Relaxed structures from a DFT study of the aqueous equilibrium [ZrCl2(H2O)6]²⁺ + Cl⁻ ⇌ [ZrCl3(H2O)4]⁺ + 2 H2O

They can include metastable forms and fragments. Learned potentials proposed many of the starting structures.

A dissolved species (3 Cl, 8 H, 4 O and 1 Zr atoms, charge +1, singlet), relaxed in B3LYP-D4 in a continuum of water:
16
pbc="F F F"
Zr -0.183 0.384 -0.108
Cl -1.298 2.537 -0.611
Cl -1.156 0.177 2.128
Cl 0.821 0.015 -2.307
O 1.69 -0.525 0.812
O -0.436 -1.899 -0.194
O -2.174 -0.171 -0.971
O 1.32 1.964 0.369
H 2.072 -0.193 1.643
H 2.282 1.83 0.437
H -0.509 -2.43 0.618
H -2.492 -1.089 -0.94
H 1.158 2.908 0.205
H 0.061 -2.436 -0.836
H 1.779 -1.493 0.833
H -2.934 0.424 -1.078

A dissolved species (3 Cl, 6 H, 3 O and 1 Zr atoms, charge +1, singlet), relaxed in B3LYP-D4 in a continuum of water:
13
pbc="F F F"
Zr 0.854 -0.284 0.337
Cl 0.96 -1.392 2.464
Cl 2.175 -1.851 -0.911
Cl 2.587 1.329 0.733
O 0.232 0.497 -1.647
O -1.081 -1.36 0.107
O -0.531 1.324 1.01
H 0.371 0.089 -2.518
H -0.351 2.278 1.06
H -1.677 -1.182 -0.641
H -1.588 -1.837 0.786
H -1.497 1.209 0.959
H -0.454 1.181 -1.74

A dissolved species (3 Cl, 10 H, 5 O and 1 Zr atoms, charge +1, singlet), relaxed in B3LYP-D4 in a continuum of water:
19
pbc="F F F"
Zr -0.304 -0.399 0.006
Cl 1.653 -1.961 -0.125
Cl -2.082 -1.957 -0.733
Cl -2.122 0.532 1.586
O 0.822 0.688 1.679
O 1.425 0.921 -0.887
O -0.438 -1.838 1.831
O -0.079 -0.646 -2.288
O -1.203 1.42 -0.954
H 1.794 0.713 1.705
H 1.399 1.865 -0.652
H -0.875 -0.778 -2.829
H -1.018 -1.56 2.561
H -1.785 2.038 -0.482
H -0.896 1.838 -1.777
H 0.46 0.037 -2.722
H 0.393 -2.15 2.226
H 0.516 0.61 2.598
H 2.34 0.626 -0.743

A dissolved species with 12 outer waters (3 Cl, 34 H, 17 O and 1 Zr atoms, charge +1, singlet), relaxed in B3LYP-D4 in a continuum of water:
55
pbc="F F F"
Zr -1.13 -1.09 1.037
Cl 0.582 -2.99 0.879
Cl -2.874 -2.862 1.431
Cl -2.802 0.183 2.738
O 0.095 0.635 1.901
O 0.502 -0.424 -0.476
O -0.597 -1.714 3.184
O -1.709 -1.876 -1.057
O -2.152 0.471 -0.083
H 1.089 0.534 1.863
H 0.512 0.502 -0.835
H -1.58 -1.223 -1.779
H -1.152 -1.235 3.822
H -2.447 1.362 0.273
H -2.02 0.557 -1.071
H -1.29 -2.716 -1.387
H 0.354 -1.598 3.485
H -0.089 0.931 2.836
H 1.446 -0.663 -0.289
O -0.435 1.503 4.386
H -0.327 2.464 4.456
H -1.396 1.364 4.285
O -1.587 0.436 -2.645
H -0.835 1.06 -2.586
H -2.237 0.813 -3.287
O 2.742 0.365 2.027
H 3.279 1.161 2.152
H 3.061 -0.072 1.2
O 0.514 1.996 -1.679
H 0.344 2.593 -0.91
H 1.384 2.244 -2.026
O -3.456 1.382 -4.404
H -3.096 1.625 -5.271
H -3.899 2.187 -4.091
O 1.89 -1.345 4.015
H 2.317 -0.766 3.341
H 2.413 -2.161 4.021
O 3.656 -0.968 -2.856
H 2.715 -1.165 -3.08
H 3.823 -0.081 -3.209
O -0.107 3.173 0.697
H 0.018 2.316 1.166
H 0.454 3.815 1.158
O 0.987 -1.645 -3.049
H 0.703 -1.217 -2.213
H 0.448 -1.222 -3.736
O -2.821 2.895 0.709
H -3.126 2.799 1.625
H -1.888 3.206 0.781
O 3.136 -1.083 -0.202
H 3.125 -2.032 -0.003
H 3.437 -1.003 -1.145
O -0.35 -3.947 -2.145
H 0.211 -3.277 -2.597
H 0.167 -4.194 -1.359

A dissolved species with 12 outer waters (3 Cl, 34 H, 17 O and 1 Zr atoms, charge +1, singlet), relaxed in B3LYP-D4 in a continuum of water:
55
pbc="F F F"
Zr -1.208 -0.49 0.481
Cl 0.446 -2.343 -0.199
Cl -3.12 -1.814 -0.598
Cl -3.2 0.105 2.105
O -0.241 0.163 2.397
O 0.763 0.62 0.066
O -1.482 -2.273 1.952
O -1.058 -0.122 -1.731
O -1.742 1.619 0.116
H 0.732 -0.023 2.48
H 0.89 1.52 0.474
H -1.155 -0.856 -2.39
H -2.185 -2.035 2.581
H -1.827 2.196 0.917
H -1.247 2.177 -0.561
H -0.297 0.425 -2.071
H -0.685 -2.502 2.503
H -0.625 -0.097 3.276
H 1.616 0.16 0.117
O -1.163 -1.86 -3.807
H -2.129 -2.036 -3.931
H -0.748 -2.727 -3.685
O -0.904 -0.778 4.85
H -0.443 -0.3 5.557
H -0.346 -1.564 4.664
O 0.086 0.081 -5.325
H -0.35 -0.684 -4.88
H 0.782 -0.308 -5.877
O 2.303 -0.669 2.75
H 2.901 -0.208 3.357
H 2.783 -0.75 1.895
O 0.962 3.116 1.024
H 1.728 3.402 1.544
H 0.174 3.25 1.597
O 0.635 -2.702 3.578
H 1.368 -2.106 3.297
H 1.029 -3.572 3.74
O -0.38 3.237 -1.482
H 0.098 2.636 -2.101
H 0.266 3.434 -0.776
O 3.301 -0.969 0.152
H 2.772 -1.755 -0.085
H 4.222 -1.274 0.191
O -3.877 -2.055 -3.759
H -3.843 -1.981 -2.785
H -4.295 -2.913 -3.929
O -1.53 3.278 2.251
H -1.739 2.855 3.099
H -1.999 4.127 2.263
O 0.841 1.305 -2.989
H 1.762 1.048 -2.738
H 0.673 0.934 -3.889
O 3.391 0.602 -2.242
H 3.379 0.085 -1.408
H 3.913 1.393 -2.038

A dissolved species with 12 outer waters (3 Cl, 32 H, 16 O and 1 Zr atoms, charge +1, singlet), relaxed in B3LYP-D4 in a continuum of water:
52
pbc="F F F"
Zr -1.06 1.041 -0.221
Cl -1.392 3.296 -1.326
Cl -1.961 1.952 1.902
Cl -0.204 -0.212 -2.231
O 0.352 -0.219 0.885
O -2.21 -0.801 0.459
O -3 0.906 -1.268
O 0.852 2.081 -0.036
H 0.918 0.067 1.665
H 1.719 1.621 0.153
H -2.043 -1.143 1.377
H -3.454 0.028 -1.426
H 1.088 3.004 -0.354
H -2.153 -1.597 -0.118
H 0.271 -1.216 0.91
H -3.261 1.492 -2.032
O -3.834 2.37 -3.352
H -3.197 3.096 -3.459
H -3.779 1.869 -4.182
O -4.209 -1.406 -1.849
H -4.416 -1.423 -2.797
H -3.525 -2.095 -1.726
O -1.956 -3.078 -1.081
H -1.466 -3.155 -1.915
H -2.346 -3.953 -0.924
O 3.269 0.994 0.261
H 3.207 0.196 -0.321
H 3.455 0.661 1.153
O 1.711 0.387 3.044
H 0.938 0.309 3.661
H 1.984 1.316 3.091
O 0.166 -2.869 0.938
H -0.442 -3.085 0.204
H 1.067 -3.18 0.662
O -1.589 -1.959 2.832
H -2.227 -2.598 3.185
H -0.895 -2.488 2.38
O 2.666 -3.47 0.075
H 3.327 -3.422 0.782
H 2.797 -2.649 -0.456
O -0.615 0.075 4.436
H -0.96 -0.706 3.942
H -1.096 0.82 4.038
O 2.809 -1.122 -1.395
H 3.345 -1.16 -2.204
H 1.904 -0.897 -1.696
O 1.83 4.419 -0.755
H 2.778 4.136 -0.8
H 1.595 4.687 -1.656
O 4.355 3.372 -0.633
H 4.811 3.238 -1.478
H 4.075 2.472 -0.345

A dissolved species with 12 outer waters (3 Cl, 32 H, 16 O and 1 Zr atoms, charge +1, singlet), relaxed in B3LYP-D4 in a continuum of water:
52
pbc="F F F"
Zr 0.316 1.026 -0.895
Cl -1.031 3.171 -1.202
Cl -0.463 0.904 1.517
Cl 1.098 0.917 -3.252
O 2.206 0.278 -0.04
O 0.371 -1.175 -1.073
O -1.684 0.394 -1.48
O 1.698 2.722 -0.6
H 2.799 0.767 0.598
H 2.719 2.742 -0.699
H 0.13 -1.735 -0.275
H -1.982 -0.555 -1.656
H 1.35 3.608 -0.788
H 0.157 -1.698 -1.889
H 2.341 -0.692 0.147
H -2.52 0.916 -1.321
O -4.067 1.364 -0.85
H -4.039 0.881 0.012
H -4.105 2.304 -0.616
O -5.192 0.128 3.589
H -5.62 0.998 3.629
H -4.724 0.05 4.436
O 4.257 2.728 -0.787
H 4.405 2.313 0.089
H 4.414 2.013 -1.452
O -0.227 -2.732 -3.178
H -0.071 -2.38 -4.069
H 0.215 -3.596 -3.161
O 1.808 2.897 2.908
H 1.757 2.874 3.876
H 1.047 2.367 2.606
O 2.71 -2.255 0.694
H 3.187 -2.778 0.03
H 1.85 -2.702 0.792
O -0.211 -2.609 1.069
H -0.121 -2.016 1.832
H -1.19 -2.746 0.979
O 3.814 1.542 1.679
H 4.283 0.949 2.285
H 3.166 2.052 2.231
O -3.587 -0.155 1.392
H -2.709 0.217 1.596
H -4.131 -0.029 2.209
O -2.896 -2.693 0.666
H -3.485 -3.368 1.035
H -3.23 -1.819 0.997
O -2.65 -1.982 -1.983
H -1.91 -2.453 -2.417
H -2.754 -2.389 -1.093
O 4.397 0.799 -2.75
H 4.659 -0.077 -2.424
H 3.444 0.713 -2.943
